Relaxed point defects in Be2N6Mg2Mo2Ca (P-3m1)

Each is one defect in a periodic cell, named by the atoms that it adds and removes. Nearby atoms may have rearranged, and its site needn't be the most stable one. Unless it was free, the lattice is the bulk crystal's, which may come from another functional.

N in place of one Ca atom (Be18Ca8Mg18Mo18N55, charge -2, atomic moments summing to 0.8 μB), loosely relaxed in r2SCAN:
117
Lattice="8.8702 0 0 4.4351 7.6818 0 0 0 16.0172" pbc="T T T"
Be 1.483 0.872 0.644
Be 4.438 0.873 0.641
Be 7.392 0.872 0.643
Be 2.962 3.43 0.645
Be 5.914 3.429 0.645
Be 8.871 3.428 0.643
Be 4.438 5.987 0.646
Be 7.395 5.987 0.646
Be 10.351 5.988 0.646
N 2.958 1.722 1.115
N 5.907 1.721 1.117
N 8.866 1.722 1.114
N 4.432 4.278 1.122
N 7.387 4.277 1.119
N 10.346 4.278 1.12
N 5.912 6.839 1.119
N 8.868 6.84 1.117
N 11.822 6.84 1.119
Mg 2.968 0.025 2.509
Mg 5.909 0.025 2.514
Mg 8.871 0.028 2.506
Mg 4.438 2.588 2.528
Mg 7.392 2.594 2.519
Mg 10.351 2.597 2.514
Mg 5.915 5.145 2.527
Mg 8.875 5.14 2.523
Mg 11.83 5.149 2.527
N 1.501 0.92 3.77
N 4.448 0.888 3.827
N 7.386 0.909 3.791
N 2.967 3.466 3.834
N 5.919 3.459 3.839
N 8.875 3.456 3.829
N 4.438 6.013 3.825
N 7.427 5.998 3.81
N 10.346 6.007 3.819
Mo 5.957 6.91 5.027
Mo 8.884 1.742 5.092
Mo 2.975 1.758 5.104
Mo 5.916 1.754 5.109
Mo 4.437 4.296 5.139
Mo 7.397 4.308 5.133
Mo 10.359 4.302 5.128
Mo 8.88 6.86 5.127
Mo 11.8 6.903 5.072
N 1.508 0.907 6.272
N 7.39 0.906 6.293
N 4.505 6.237 6.33
N 4.445 0.854 6.395
N 2.956 3.444 6.397
N 8.877 3.436 6.379
N 5.922 3.451 6.399
N 7.384 6.016 6.364
N 10.373 6.008 6.371
N 4.437 6.737 7.541
Ca 7.466 2.441 8.014
Ca 10.269 2.444 8.011
Ca 4.429 2.515 8.008
Ca 8.87 5.146 8.01
Ca 7.149 7.652 8.004
Ca 10.544 7.659 8.016
Ca 2.977 5.141 8.067
Ca 5.899 5.133 8.11
N 2.932 1.678 9.634
N 5.917 1.679 9.637
N 7.395 4.229 9.642
N 10.326 4.232 9.637
N 8.857 6.833 9.621
N 8.861 1.661 9.688
N 4.423 4.239 9.656
N 11.793 6.79 9.748
N 5.922 6.787 9.751
Mo 1.465 0.822 10.914
Mo 4.425 0.833 10.884
Mo 7.388 0.821 10.914
Mo 2.941 3.391 10.894
Mo 5.907 3.388 10.898
Mo 8.86 3.387 10.913
Mo 4.425 5.959 10.929
Mo 7.39 5.953 10.924
Mo 10.334 5.954 10.924
N 2.951 1.689 12.189
N 5.902 1.688 12.191
N 8.862 1.687 12.21
N 4.424 4.242 12.198
N 7.382 4.242 12.201
N 10.338 4.244 12.197
N 5.91 6.807 12.23
N 8.862 6.817 12.197
N 11.812 6.808 12.229
Mg 1.477 2.553 13.493
Mg 4.432 2.554 13.487
Mg 7.388 2.553 13.493
Mg 2.954 5.113 13.498
Mg 5.91 5.113 13.499
Mg 8.867 5.115 13.494
Mg 4.433 7.676 13.507
Mg 7.391 7.68 13.497
Mg 10.344 7.68 13.497
N 1.483 0.865 14.904
N 4.438 0.864 14.898
N 7.393 0.864 14.904
N 2.96 3.424 14.9
N 5.916 3.424 14.901
N 8.873 3.425 14.901
N 4.438 5.982 14.907
N 7.397 5.983 14.904
N 10.349 5.982 14.903
Be 2.955 1.716 15.371
Be 5.91 1.716 15.371
Be 8.867 1.716 15.373
Be 4.432 4.274 15.372
Be 7.389 4.273 15.372
Be 10.345 4.273 15.372
Be 5.912 6.833 15.374
Be 8.867 6.833 15.373
Be 11.822 6.833 15.374

N in place of one Mg atom (Be18Ca9Mg17Mo18N55, charge +1), loosely relaxed in r2SCAN:
117
Lattice="8.8702 0 0 4.4351 7.6818 0 0 0 16.0172" pbc="T T T"
Be 7.404 1.061 0.603
Be 8.876 3.437 0.626
Be 4.695 5.849 0.621
Be 10.25 5.918 0.587
Be 7.439 5.956 0.625
Be 1.393 0.835 0.691
Be 4.427 0.864 0.654
Be 2.953 3.411 0.656
Be 5.944 3.434 0.663
N 8.859 1.797 1.038
N 5.988 6.796 1.045
N 2.94 1.704 1.142
N 5.906 1.738 1.133
N 4.449 4.258 1.132
N 7.407 4.283 1.116
N 10.377 4.304 1.121
N 8.899 6.834 1.118
N 11.697 7.029 1.063
N 12.618 6.922 1.899
Mg 7.447 2.518 2.544
Mg 10.294 2.482 2.523
Mg 4.435 2.554 2.545
Mg 8.881 5.121 2.535
Mg 7.305 7.68 2.525
Mg 5.863 0.068 2.611
Mg 3.001 5.033 2.616
Mg 5.912 5.169 2.569
N 1.508 0.864 3.921
N 4.419 0.857 3.887
N 7.361 0.874 3.916
N 2.957 3.387 3.895
N 5.928 3.405 3.885
N 8.881 3.409 3.865
N 7.4 5.975 3.868
N 10.372 5.979 3.853
N 4.463 5.888 3.984
Mo 8.863 1.684 5.133
Mo 7.4 4.256 5.147
Mo 10.342 4.263 5.148
Mo 5.903 6.818 5.145
Mo 8.871 6.811 5.148
Mo 11.838 6.819 5.147
Mo 2.945 1.692 5.174
Mo 5.915 1.701 5.176
Mo 4.444 4.243 5.193
N 1.474 0.846 6.401
N 4.438 0.839 6.401
N 7.401 0.845 6.401
N 2.948 3.408 6.405
N 5.933 3.407 6.409
N 8.875 3.408 6.381
N 4.439 5.973 6.427
N 7.398 5.971 6.381
N 10.357 5.973 6.38
Ca 4.437 2.555 8.021
Ca 7.4 2.554 8.018
Ca 10.345 2.556 8.018
Ca 2.957 5.118 8.023
Ca 5.918 5.119 8.022
Ca 8.873 5.118 8.009
Ca 4.436 7.679 8.027
Ca 7.391 7.676 8.017
Ca 10.353 7.677 8.017
N 2.953 1.703 9.624
N 5.913 1.704 9.627
N 8.869 1.705 9.63
N 4.433 4.265 9.63
N 7.393 4.264 9.625
N 10.346 4.265 9.626
N 5.912 6.825 9.631
N 8.868 6.824 9.624
N 11.825 6.825 9.634
Mo 1.479 0.855 10.875
Mo 4.435 0.855 10.869
Mo 7.393 0.856 10.876
Mo 2.956 3.414 10.872
Mo 5.915 3.417 10.873
Mo 8.872 3.417 10.874
Mo 4.438 5.975 10.878
Mo 7.393 5.974 10.874
Mo 10.348 5.975 10.874
N 2.958 1.709 12.155
N 5.911 1.713 12.157
N 8.869 1.713 12.157
N 4.436 4.269 12.163
N 7.39 4.27 12.155
N 10.351 4.271 12.156
N 5.913 6.827 12.162
N 8.87 6.831 12.155
N 11.829 6.83 12.167
Mg 0.025 0.029 13.471
Mg 2.962 0.014 13.47
Mg 5.903 0.025 13.456
Mg 1.487 2.569 13.471
Mg 4.43 2.564 13.477
Mg 7.397 2.578 13.477
Mg 2.964 5.112 13.465
Mg 5.923 5.127 13.486
Mg 8.875 5.13 13.473
N 1.485 0.869 14.866
N 4.435 0.871 14.891
N 7.39 0.875 14.872
N 2.964 3.418 14.891
N 5.918 3.429 14.887
N 8.891 3.456 14.853
N 4.424 5.994 14.932
N 7.422 5.991 14.862
N 10.372 6.001 14.884
Be 11.82 6.851 15.231
Be 5.877 1.725 15.344
Be 8.907 1.755 15.342
Be 7.402 4.275 15.347
Be 10.369 4.255 15.336
Be 5.962 6.871 15.344
Be 8.865 6.866 15.336
Be 2.926 1.693 15.378
Be 4.418 4.224 15.351

N in place of one Mg atom (Be18Ca9Mg17Mo18N55, charge +3), loosely relaxed in r2SCAN:
117
Lattice="8.8702 0 0 4.4351 7.6818 0 0 0 16.0172" pbc="T T T"
Be 1.64 0.953 0.493
Be 7.269 0.713 0.634
Be 8.868 3.697 0.572
Be 4.247 5.927 0.627
Be 7.605 5.856 0.584
Be 10.296 5.946 0.627
Be 4.447 0.846 0.66
Be 2.955 3.429 0.662
Be 5.91 3.412 0.667
N 11.684 6.742 1.039
N 2.97 1.716 1.12
N 5.931 1.694 1.142
N 10.312 4.229 1.128
N 4.431 4.286 1.141
N 7.394 4.27 1.132
N 8.82 6.819 1.129
N 8.962 1.364 1.218
N 5.689 7.062 1.206
N 0.335 0.178 1.854
Mg 2.967 0.027 2.593
Mg 7.404 2.497 2.572
Mg 1.504 2.556 2.589
Mg 4.448 2.568 2.555
Mg 8.873 5.122 2.6
Mg 5.866 5.161 2.572
Mg 11.842 5.188 2.565
Mg 10.414 7.662 2.563
N 1.533 0.888 3.932
N 4.452 0.861 3.885
N 7.366 0.875 3.931
N 2.967 3.425 3.884
N 5.925 3.421 3.878
N 8.877 3.402 3.861
N 4.441 5.937 3.933
N 7.387 5.985 3.861
N 10.354 5.981 3.877
Mo 8.87 1.69 5.144
Mo 7.392 4.266 5.147
Mo 5.9 6.835 5.138
Mo 11.84 6.832 5.148
Mo 2.961 1.707 5.185
Mo 5.916 1.706 5.177
Mo 4.434 4.26 5.177
Mo 10.345 4.271 5.154
Mo 8.868 6.826 5.156
N 1.482 0.854 6.395
N 4.445 0.852 6.394
N 7.402 0.856 6.397
N 2.954 3.422 6.395
N 5.93 3.423 6.393
N 8.875 3.417 6.369
N 4.445 5.98 6.396
N 7.394 5.978 6.369
N 10.352 5.98 6.376
Ca 5.917 0 8.027
Ca 4.437 2.562 8.03
Ca 7.398 2.56 8.025
Ca 10.346 2.56 8.026
Ca 5.917 5.125 8.026
Ca 8.869 5.121 8.019
Ca 11.827 5.124 8.026
Ca 4.436 7.681 8.031
Ca 7.392 7.681 8.026
N 2.953 1.705 9.636
N 5.912 1.704 9.636
N 8.865 1.703 9.641
N 4.432 4.267 9.637
N 7.387 4.265 9.64
N 10.341 4.266 9.636
N 5.91 6.826 9.642
N 8.865 6.823 9.635
N 11.821 6.824 9.64
Mo 1.479 0.855 10.882
Mo 4.435 0.852 10.877
Mo 7.39 0.853 10.881
Mo 2.954 3.416 10.878
Mo 5.913 3.413 10.88
Mo 8.868 3.413 10.881
Mo 4.432 5.976 10.88
Mo 7.392 5.975 10.882
Mo 10.344 5.974 10.882
N 2.959 1.708 12.157
N 5.911 1.703 12.161
N 8.864 1.705 12.168
N 4.431 4.268 12.16
N 7.387 4.266 12.173
N 10.339 4.259 12.163
N 5.909 6.825 12.167
N 8.858 6.825 12.164
N 11.819 6.823 12.164
Mg 13.287 7.673 13.45
Mg 2.957 0.014 13.46
Mg 5.902 -0.001 13.461
Mg 1.491 2.556 13.457
Mg 4.453 2.571 13.455
Mg 7.383 2.552 13.465
Mg 5.899 5.123 13.465
Mg 8.868 5.122 13.469
Mg 11.821 5.115 13.459
N 1.507 0.876 14.859
N 4.456 0.866 14.889
N 7.404 0.851 14.918
N 2.976 3.429 14.888
N 5.906 3.413 14.896
N 4.435 5.988 14.916
N 7.351 5.987 14.949
N 10.306 5.952 14.852
N 8.858 3.381 14.951
Be 8.868 1.659 15.31
Be 3.041 1.756 15.308
Be 7.316 4.231 15.321
Be 10.383 4.247 15.323
Be 11.76 6.79 15.329
Be 5.868 6.853 15.316
Be 8.867 6.863 15.328
Be 5.915 1.717 15.358
Be 4.445 4.258 15.354

N in place of one Mg atom (Be18Ca9Mg17Mo18N55, charge -1, atomic moments summing to 1.6 μB), loosely relaxed in r2SCAN:
117
Lattice="8.8702 0 0 4.4351 7.6818 0 0 0 16.0172" pbc="T T T"
Be 1.658 0.76 0.606
Be 8.929 3.522 0.601
Be 10.332 5.936 0.637
Be 7.408 5.957 0.639
Be 7.2 0.657 0.683
Be 4.446 0.822 0.677
Be 2.98 3.418 0.664
Be 5.926 3.405 0.674
Be 4.438 6.069 0.715
N 9.246 1.844 0.964
N 11.734 6.716 1.047
N 5.976 6.798 1.048
N 3.011 1.684 1.115
N 5.871 1.674 1.135
N 7.422 4.209 1.115
N 4.451 4.269 1.138
N 10.363 4.261 1.103
N 8.865 6.792 1.107
N 8.417 1.204 1.703
Mg 4.422 2.545 2.546
Mg 8.863 5.11 2.537
Mg 5.852 5.206 2.538
Mg 11.855 5.185 2.532
Mg 1.535 2.551 2.596
Mg 10.388 7.646 2.582
Mg 7.324 7.66 2.553
Mg 7.274 2.573 2.662
N 8.858 3.398 3.84
N 7.376 5.968 3.848
N 4.423 0.844 3.873
N 1.509 0.881 3.899
N 2.958 3.423 3.868
N 5.875 3.432 3.883
N 4.418 5.945 3.912
N 10.337 5.964 3.858
N 7.291 0.868 3.97
Mo 8.85 1.691 5.145
Mo 5.892 6.839 5.137
Mo 2.948 1.703 5.18
Mo 5.886 1.706 5.205
Mo 4.419 4.274 5.178
Mo 7.38 4.269 5.154
Mo 10.335 4.263 5.152
Mo 8.851 6.821 5.154
Mo 11.815 6.83 5.159
N 4.421 0.84 6.43
N 1.465 0.853 6.411
N 7.383 0.851 6.439
N 2.941 3.419 6.422
N 5.911 3.427 6.43
N 8.862 3.411 6.4
N 4.43 5.984 6.419
N 7.38 5.974 6.402
N 10.339 5.97 6.409
Ca 4.429 2.553 8.01
Ca 7.389 2.557 8.012
Ca 10.338 2.553 8.003
Ca 5.911 5.121 8.007
Ca 8.861 5.113 7.995
Ca 11.821 5.118 8.006
Ca 7.38 7.671 8.005
Ca 10.34 7.671 8.015
Ca 13.301 7.678 8.013
N 2.953 1.692 9.628
N 5.91 1.693 9.634
N 8.866 1.69 9.636
N 4.432 4.252 9.629
N 7.39 4.255 9.631
N 10.34 4.254 9.626
N 5.907 6.816 9.634
N 8.863 6.809 9.629
N 11.825 6.817 9.634
Mo 1.483 0.842 10.883
Mo 4.436 0.837 10.881
Mo 7.39 0.842 10.886
Mo 2.955 3.403 10.876
Mo 5.918 3.402 10.881
Mo 8.87 3.397 10.881
Mo 4.436 5.958 10.882
Mo 7.389 5.962 10.88
Mo 10.353 5.964 10.88
N 2.968 1.697 12.166
N 5.918 1.693 12.177
N 8.872 1.688 12.178
N 4.44 4.25 12.168
N 7.394 4.251 12.168
N 10.353 4.253 12.163
N 5.917 6.813 12.165
N 8.872 6.814 12.164
N 11.831 6.82 12.172
Mg 1.512 2.552 13.474
Mg 4.457 2.557 13.502
Mg 7.4 2.551 13.498
Mg 2.976 5.11 13.483
Mg 5.925 5.106 13.493
Mg 8.882 5.109 13.489
Mg 4.454 7.65 13.502
Mg 7.41 7.666 13.493
Mg 10.36 7.668 13.507
N 1.533 0.837 14.844
N 10.35 5.949 14.84
N 4.464 0.841 14.878
N 7.431 0.852 14.945
N 2.988 3.412 14.885
N 5.931 3.404 14.896
N 8.899 3.409 14.856
N 7.418 5.94 14.858
N 4.452 5.964 14.869
Be 8.93 1.698 15.279
Be 10.393 4.259 15.334
Be 3.01 1.715 15.352
Be 5.915 1.712 15.385
Be 7.391 4.242 15.356
Be 4.453 4.291 15.395
Be 11.827 6.749 15.363
Be 5.934 6.768 15.354
Be 8.876 6.803 15.358

N in place of one Mg atom (Be18Ca9Mg17Mo18N55, charge -3), loosely relaxed in r2SCAN:
117
Lattice="8.8702 0 0 4.4351 7.6818 0 0 0 16.0172" pbc="T T T"
Be 10.264 5.923 0.54
Be 8.88 3.406 0.613
Be 7.392 5.985 0.613
Be 1.43 0.823 0.67
Be 4.474 0.833 0.669
Be 5.929 3.421 0.664
Be 2.961 3.456 0.669
N 11.628 6.701 0.69
Be 7.584 0.701 0.992
N 8.898 1.769 1.035
Be 4.402 6.235 1.01
N 5.983 6.818 1.038
N 2.973 1.713 1.133
N 7.397 4.267 1.109
N 10.327 4.259 1.101
N 8.857 6.81 1.101
N 5.953 1.675 1.161
N 4.432 4.311 1.165
N 12.234 7.07 2.006
Mg 1.435 2.485 2.502
Mg 7.433 2.504 2.532
Mg 4.438 2.561 2.536
Mg 8.867 5.116 2.493
Mg 5.89 5.177 2.533
Mg 7.308 7.679 2.503
Mg 11.843 5.164 2.608
Mg 10.393 7.675 2.613
N 1.515 0.874 3.912
N 4.436 0.852 3.878
N 2.958 3.417 3.878
N 5.921 3.416 3.888
N 8.875 3.413 3.858
N 7.395 5.977 3.859
N 10.33 5.962 3.892
N 7.346 0.93 4.001
N 4.479 5.895 3.999
Mo 2.958 1.709 5.177
Mo 5.914 1.719 5.208
Mo 8.872 1.699 5.155
Mo 4.45 4.26 5.208
Mo 7.396 4.269 5.156
Mo 10.349 4.266 5.159
Mo 5.909 6.832 5.156
Mo 8.872 6.828 5.16
Mo 11.844 6.838 5.182
N 1.485 0.858 6.424
N 4.434 0.851 6.432
N 2.954 3.417 6.432
N 5.935 3.425 6.446
N 8.88 3.417 6.411
N 7.4 5.982 6.411
N 10.353 5.977 6.42
N 7.405 0.867 6.456
N 4.452 5.979 6.456
Ca 0.009 0.004 8.009
Ca 2.959 0 7.998
Ca 5.918 0 8.002
Ca 1.481 2.562 7.997
Ca 4.44 2.562 8.003
Ca 7.405 2.569 8.01
Ca 2.959 5.123 8.003
Ca 5.929 5.126 8.007
Ca 8.875 5.122 7.991
N 2.959 1.707 9.611
N 5.912 1.705 9.609
N 8.877 1.707 9.61
N 4.439 4.263 9.609
N 7.395 4.268 9.613
N 10.349 4.261 9.609
N 5.918 6.825 9.609
N 8.871 6.828 9.608
N 11.827 6.827 9.607
Mo 1.49 0.853 10.858
Mo 4.435 0.858 10.865
Mo 7.397 0.858 10.858
Mo 2.967 3.413 10.865
Mo 5.917 3.41 10.863
Mo 8.875 3.413 10.859
Mo 4.437 5.973 10.858
Mo 7.401 5.98 10.859
Mo 10.351 5.972 10.858
N 5.906 1.715 12.142
N 8.89 1.715 12.129
N 4.443 4.253 12.141
N 7.392 4.267 12.145
N 10.358 4.257 12.139
N 5.932 6.834 12.128
N 8.87 6.838 12.14
N 11.827 6.828 12.12
N 2.967 1.712 12.157
Mg 0.036 0.019 13.458
Mg 2.96 0.009 13.515
Mg 5.923 0.014 13.482
Mg 1.49 2.557 13.515
Mg 7.404 2.565 13.488
Mg 2.975 5.12 13.48
Mg 5.925 5.127 13.488
Mg 8.872 5.12 13.479
Mg 4.464 2.577 13.578
N 7.427 0.882 14.704
N 4.479 5.99 14.698
N 8.877 3.432 14.834
N 10.308 5.95 14.757
N 7.411 5.97 14.835
N 1.502 0.866 14.854
N 4.461 0.855 14.894
N 2.972 3.435 14.894
N 5.935 3.425 14.904
Be 11.899 6.867 15.193
Be 8.833 1.701 15.348
Be 10.352 4.255 15.324
Be 5.889 6.792 15.347
Be 8.864 6.833 15.324
Be 6.032 1.647 15.415
Be 2.956 1.704 15.407
Be 7.397 4.268 15.354
Be 4.444 4.404 15.417

N in place of one Mg atom (Be18Ca9Mg17Mo18N55, charge -2, atomic moments summing to 0.8 μB), loosely relaxed in r2SCAN:
117
Lattice="8.8702 0 0 4.4351 7.6818 0 0 0 16.0172" pbc="T T T"
Be 1.617 0.786 0.576
Be 8.963 3.491 0.595
Be 10.346 5.943 0.636
Be 7.409 5.955 0.632
Be 4.455 0.823 0.675
Be 2.968 3.41 0.671
Be 5.938 3.394 0.68
Be 4.436 6.074 0.713
Be 7.323 0.669 0.786
N 9.257 1.875 0.835
N 5.973 6.803 1.038
N 3.017 1.678 1.106
N 5.873 1.676 1.144
N 7.43 4.223 1.113
N 4.456 4.265 1.14
N 10.374 4.292 1.099
N 11.747 6.709 1.052
N 8.869 6.797 1.105
N 8.408 1.325 1.773
Mg 4.398 2.543 2.537
Mg 10.252 2.466 2.538
Mg 8.866 5.112 2.519
Mg 5.847 5.211 2.527
Mg 11.841 5.168 2.52
Mg 7.309 7.67 2.527
Mg 10.407 7.657 2.569
Mg 7.27 2.586 2.684
N 4.412 0.844 3.881
N 1.498 0.868 3.918
N 2.93 3.409 3.869
N 5.862 3.431 3.898
N 8.847 3.42 3.877
N 4.405 5.941 3.916
N 7.37 5.97 3.857
N 10.328 5.966 3.868
N 7.278 0.86 3.995
Mo 5.883 6.834 5.14
Mo 2.93 1.705 5.181
Mo 5.872 1.698 5.214
Mo 8.837 1.686 5.16
Mo 4.409 4.272 5.18
Mo 7.366 4.272 5.167
Mo 10.328 4.257 5.154
Mo 8.845 6.826 5.156
Mo 11.803 6.832 5.165
N 1.458 0.848 6.424
N 4.406 0.841 6.44
N 2.936 3.417 6.427
N 5.899 3.423 6.439
N 8.855 3.412 6.415
N 4.421 5.981 6.426
N 7.373 5.978 6.409
N 10.331 5.967 6.413
N 7.372 0.849 6.459
Ca 4.424 2.554 8.013
Ca 7.384 2.557 8.015
Ca 10.336 2.553 8.003
Ca 5.904 5.12 8.006
Ca 8.858 5.114 7.998
Ca 11.816 5.118 8.005
Ca 7.375 7.671 8.007
Ca 10.334 7.668 8.015
Ca 13.296 7.674 8.016
N 2.951 1.69 9.624
N 5.911 1.689 9.63
N 8.868 1.693 9.63
N 4.431 4.255 9.625
N 7.385 4.252 9.626
N 10.345 4.251 9.622
N 5.909 6.811 9.629
N 8.862 6.812 9.625
N 11.82 6.813 9.631
Mo 1.481 0.837 10.879
Mo 4.438 0.841 10.877
Mo 7.398 0.84 10.881
Mo 2.963 3.398 10.874
Mo 5.912 3.397 10.878
Mo 8.872 3.402 10.877
Mo 4.437 5.961 10.879
Mo 7.396 5.957 10.875
Mo 10.347 5.958 10.876
N 2.972 1.696 12.157
N 5.922 1.691 12.17
N 8.875 1.691 12.164
N 7.391 4.248 12.159
N 4.442 4.25 12.165
N 10.362 4.251 12.154
N 5.92 6.804 12.156
N 8.876 6.817 12.157
N 11.831 6.815 12.163
Mg 1.517 2.549 13.486
Mg 7.414 2.547 13.514
Mg 4.472 2.552 13.523
Mg 2.984 5.112 13.499
Mg 5.933 5.101 13.507
Mg 8.89 5.109 13.489
Mg 4.463 7.653 13.507
Mg 7.422 7.662 13.491
Mg 10.374 7.671 13.517
N 1.564 0.819 14.791
N 8.911 3.433 14.814
N 10.358 5.958 14.831
N 4.48 0.837 14.875
N 7.441 0.84 14.92
N 2.995 3.41 14.883
N 5.944 3.399 14.898
N 7.427 5.94 14.851
N 4.459 5.962 14.864
Be 8.94 1.677 15.285
Be 10.394 4.27 15.334
Be 5.946 6.776 15.346
Be 3.017 1.7 15.351
Be 5.96 1.68 15.412
Be 7.413 4.238 15.361
Be 4.46 4.286 15.406
Be 8.885 6.806 15.358
Be 11.826 6.78 15.373

N in place of one Be atom (Be17Ca9Mg18Mo18N55, charge +1), loosely relaxed in r2SCAN:
117
Lattice="8.8702 0 0 4.4351 7.6818 0 0 0 16.0172" pbc="T T T"
Be 7.307 0.787 0.591
Be 5.932 3.41 0.647
Be 8.887 3.541 0.592
Be 4.495 0.876 0.673
N 1.137 1.023 0.667
Be 3.03 3.435 0.673
Be 4.437 5.92 0.665
Be 7.418 5.949 0.659
Be 10.347 5.977 0.651
N 8.812 1.672 0.981
N 5.98 1.701 1.113
N 7.426 4.229 1.118
N 10.354 4.248 1.116
N 4.459 4.267 1.123
N 8.877 6.825 1.124
N 11.83 6.819 1.112
N 3.193 1.841 1.179
N 5.895 6.597 1.163
Mg 2.914 0.047 2.414
Mg 1.583 2.551 2.508
Mg 2.965 5.113 2.539
Mg 4.465 7.602 2.532
Mg 10.351 7.67 2.548
Mg 4.491 2.574 2.562
Mg 7.395 2.556 2.554
Mg 5.928 5.08 2.564
Mg 8.882 5.125 2.551
N 1.488 0.849 3.809
N 7.42 0.847 3.835
N 8.895 3.4 3.829
N 7.41 5.979 3.849
N 10.368 5.967 3.85
N 4.451 0.85 3.856
N 2.984 3.425 3.86
N 5.936 3.408 3.859
N 4.443 5.957 3.859
Mo 2.966 1.709 5.126
Mo 5.932 1.701 5.143
Mo 8.895 1.705 5.122
Mo 4.453 4.265 5.15
Mo 7.408 4.267 5.138
Mo 10.363 4.252 5.136
Mo 5.927 6.818 5.127
Mo 8.888 6.828 5.133
Mo 11.844 6.824 5.138
N 1.495 0.849 6.374
N 4.444 0.856 6.385
N 7.416 0.854 6.384
N 2.974 3.413 6.395
N 5.933 3.414 6.397
N 8.884 3.41 6.384
N 4.451 5.977 6.396
N 7.409 5.979 6.386
N 10.364 5.97 6.386
Ca 0.007 0.001 8.005
Ca 1.482 2.556 8.002
Ca 4.44 2.557 8.007
Ca 7.398 2.556 8.006
Ca 2.96 5.12 8.005
Ca 5.921 5.121 8.009
Ca 8.875 5.117 8
Ca 7.397 7.68 8.004
Ca 10.354 7.679 7.999
N 2.946 1.702 9.635
N 5.904 1.7 9.628
N 8.866 1.704 9.637
N 4.426 4.263 9.627
N 7.385 4.262 9.628
N 10.341 4.26 9.623
N 5.909 6.829 9.637
N 8.865 6.821 9.625
N 11.821 6.825 9.625
Mo 4.422 0.847 10.878
Mo 1.471 0.855 10.889
Mo 7.386 0.853 10.879
Mo 2.947 3.414 10.88
Mo 5.902 3.414 10.873
Mo 8.867 3.417 10.88
Mo 4.429 5.974 10.878
Mo 7.386 5.974 10.879
Mo 10.347 5.969 10.874
N 2.931 1.695 12.198
N 5.893 1.702 12.159
N 8.874 1.702 12.197
N 4.427 4.265 12.165
N 7.382 4.277 12.164
N 10.342 4.275 12.164
N 5.908 6.849 12.197
N 8.873 6.819 12.162
N 11.812 6.82 12.159
Mg 7.342 2.585 13.425
Mg 4.41 2.559 13.492
Mg 10.35 2.625 13.484
Mg 2.959 5.12 13.477
Mg 5.901 5.14 13.484
Mg 8.871 5.131 13.488
Mg 7.451 7.652 13.484
Mg 10.339 7.679 13.483
Mg 13.246 7.65 13.475
N 7.353 0.853 14.848
N 4.42 0.856 14.895
N 2.958 3.415 14.887
N 5.913 3.423 14.88
N 8.855 3.441 14.869
N 4.436 5.984 14.881
N 7.383 5.999 14.9
N 10.353 5.972 14.893
N 1.363 0.916 15.197
Be 5.895 1.726 15.338
Be 8.69 1.798 15.266
Be 7.362 4.277 15.338
Be 4.446 4.263 15.356
Be 10.391 4.275 15.362
Be 8.868 6.839 15.385
Be 11.828 6.786 15.355
Be 2.993 1.728 15.497
Be 5.905 6.781 15.462

N in place of one Be atom (Be17Ca9Mg18Mo18N55, charge -1), loosely relaxed in r2SCAN:
117
Lattice="8.8702 0 0 4.4351 7.6818 0 0 0 16.0172" pbc="T T T"
Be 7.345 0.813 0.616
Be 4.478 0.915 0.631
Be 3.037 3.416 0.639
Be 5.929 3.417 0.635
Be 8.885 3.446 0.6
Be 4.415 5.956 0.629
Be 7.4 5.984 0.611
Be 10.338 5.97 0.634
N 5.966 1.71 1.112
N 8.735 1.66 1.094
N 10.346 4.242 1.123
N 4.465 4.296 1.117
N 7.406 4.256 1.121
N 5.837 6.686 1.123
N 8.852 6.835 1.118
N 11.804 6.811 1.12
N 1.162 0.924 1.22
N 3.218 1.859 1.158
Mg 2.849 0.117 2.372
Mg 1.569 2.529 2.505
Mg 4.491 2.582 2.535
Mg 7.388 2.55 2.531
Mg 2.954 5.11 2.506
Mg 5.914 5.109 2.53
Mg 8.859 5.127 2.512
Mg 10.32 7.678 2.51
Mg 4.411 7.639 2.595
N 8.89 3.4 3.844
N 7.391 5.989 3.849
N 10.356 5.973 3.849
N 1.5 0.853 3.93
N 4.439 0.853 3.861
N 7.398 0.851 3.864
N 2.972 3.423 3.866
N 5.932 3.418 3.861
N 4.439 5.966 3.869
Mo 5.918 1.705 5.149
Mo 7.411 4.273 5.142
Mo 10.351 4.263 5.138
Mo 8.874 6.828 5.132
Mo 11.829 6.827 5.146
Mo 2.968 1.707 5.158
Mo 8.891 1.704 5.158
Mo 4.445 4.265 5.151
Mo 5.928 6.834 5.162
N 1.494 0.857 6.431
N 4.447 0.852 6.401
N 7.402 0.856 6.401
N 2.968 3.421 6.404
N 5.93 3.419 6.396
N 8.882 3.417 6.4
N 4.444 5.975 6.403
N 7.407 5.977 6.399
N 10.356 5.974 6.394
Ca 1.485 2.564 8.013
Ca 4.442 2.56 8.005
Ca 7.395 2.559 8.004
Ca 2.96 5.119 8.008
Ca 5.919 5.116 8.005
Ca 8.875 5.118 8.007
Ca 4.436 7.678 8.013
Ca 7.402 7.677 8.012
Ca 10.353 7.678 8.007
N 2.958 1.699 9.611
N 5.912 1.704 9.613
N 8.863 1.704 9.61
N 4.434 4.261 9.614
N 7.387 4.258 9.615
N 10.349 4.264 9.616
N 5.915 6.817 9.608
N 8.868 6.821 9.615
N 11.824 6.818 9.615
Mo 1.475 0.849 10.86
Mo 7.387 0.849 10.866
Mo 4.441 0.852 10.868
Mo 2.961 3.408 10.868
Mo 5.91 3.411 10.878
Mo 8.871 3.415 10.868
Mo 4.439 5.968 10.867
Mo 7.393 5.964 10.869
Mo 10.345 5.972 10.869
N 2.967 1.706 12.136
N 8.858 1.711 12.136
N 5.917 6.813 12.136
N 5.911 1.707 12.16
N 4.436 4.262 12.161
N 7.391 4.263 12.165
N 10.349 4.264 12.158
N 8.867 6.825 12.159
N 11.825 6.821 12.153
Mg 0.014 0 13.467
Mg 2.949 0.018 13.5
Mg 5.913 0 13.495
Mg 1.496 2.544 13.488
Mg 4.408 2.545 13.536
Mg 7.403 2.555 13.502
Mg 2.961 5.118 13.495
Mg 5.916 5.148 13.518
Mg 8.878 5.125 13.505
N 1.47 0.856 14.694
N 4.452 0.846 14.883
N 7.39 0.837 14.861
N 2.959 3.431 14.884
N 5.925 3.421 14.883
N 8.881 3.415 14.885
N 4.423 5.984 14.87
N 7.401 5.983 14.889
N 10.349 5.971 14.887
Be 8.929 1.635 15.337
Be 5.923 1.707 15.348
Be 11.822 6.812 15.339
Be 4.442 4.277 15.356
Be 7.394 4.272 15.352
Be 10.377 4.253 15.358
Be 8.87 6.849 15.362
Be 5.879 6.963 15.399
Be 2.816 1.636 15.486
